Crystal record: AgCdHgGaTe4 (I-4)

AgCdHgGaTe4 was derived from AgCd2GaTe4 (I-42m; itself a constructed crystal) by replacing 50% of the Cd by Hg in an ordered pattern.

How was it computed?
r2SCAN: meta-GGA DFT (our DFT code), gave the structure
HSE06: hybrid DFT (our DFT code), relaxed for itself
PBEsol: plane-wave DFT (our DFT code), relaxed for itself

Computing times, on virtual CPUs of a shared Intel Xeon server
Method | k-points | One run
r2SCAN (our DFT code) | 6×6×6 | 2.3 min on 2 CPUs
r2SCAN (VASP) | 6×6×6 | not given
PBEsol (our DFT code) | 6×6×6 | 2.3 min on 1 CPU
r2SCAN+D3(BJ) (GPAW) | 6×6×6 | not given
mTASK (VASP) | 6×6×6 | not given
HSE06 (our DFT code) | 3×3×3 | 2 min on 2 CPUs
Hartree-Fock (our DFT code) | 3×3×3 | 4 min on 2 CPUs
One run is the wall time to compute the 8-atom cell from scratch, at fixed geometry with those k-points, plus any analysis of its bands, orbitals and charges, which differs between methods. Semilocal runs correct the energies, forces and stresses of HSE06 (our DFT code) and Hartree-Fock (our DFT code) for a coarse k-mesh, and a single run's time leaves them out.

Spin-orbit coupling is left out of the properties listed below, though the crystal holds Hg and Te. The HSE06 k-mesh is coarse, which can put its gap about 0.05 eV off.

Where are the atoms?
data_AgCdHgGaTe4
_symmetry_space_group_name_H-M 'I-4'
_symmetry_Int_Tables_number 82
_cell_length_a 6.461
_cell_length_b 6.461
_cell_length_c 12.649
_cell_angle_alpha 90
_cell_angle_beta 90
_cell_angle_gamma 90
loop_
_atom_site_label
_atom_site_fract_x
_atom_site_fract_y
_atom_site_fract_z
Ga1 0 0 0.5
Ag1 0 0 0
Hg1 0.5 0 0.25
Cd1 0 0.5 0.25
Te1 0.2598 0.2609 0.1173

Cd has 4 Te at 2.83 Å; Ga has 4 Te at 2.65 Å; Ag has 4 Te at 2.80 Å.

What does the calculation predict?
Property | r2SCAN | HSE06 | PBEsol
Band gap (eV) | 0.53 | 0.95 | 0.11
Formation energy (eV/atom) | −0.357 | −0.418 | −0.240
Volume per atom (Å³) | 33.00 | 33.09 | 32.02
Bulk modulus (GPa) | n/a | n/a | 45
Harmonic-mean electron mass (m_e) | 0.053 | 0.073 | n/a
Harmonic-mean hole mass (m_e) | 0.15 | 0.20 | n/a

In r2SCAN the gap is direct; the valence edge is mainly Te p. Hartree-Fock typically makes a semiconductor's gap 5.9 eV too wide. Hartree-Fock in our DFT code disagrees on the band gap, giving 6.32 eV.

What is known of its stability?
At 0 K, r2SCAN finds no imaginary vibration at the zone centre.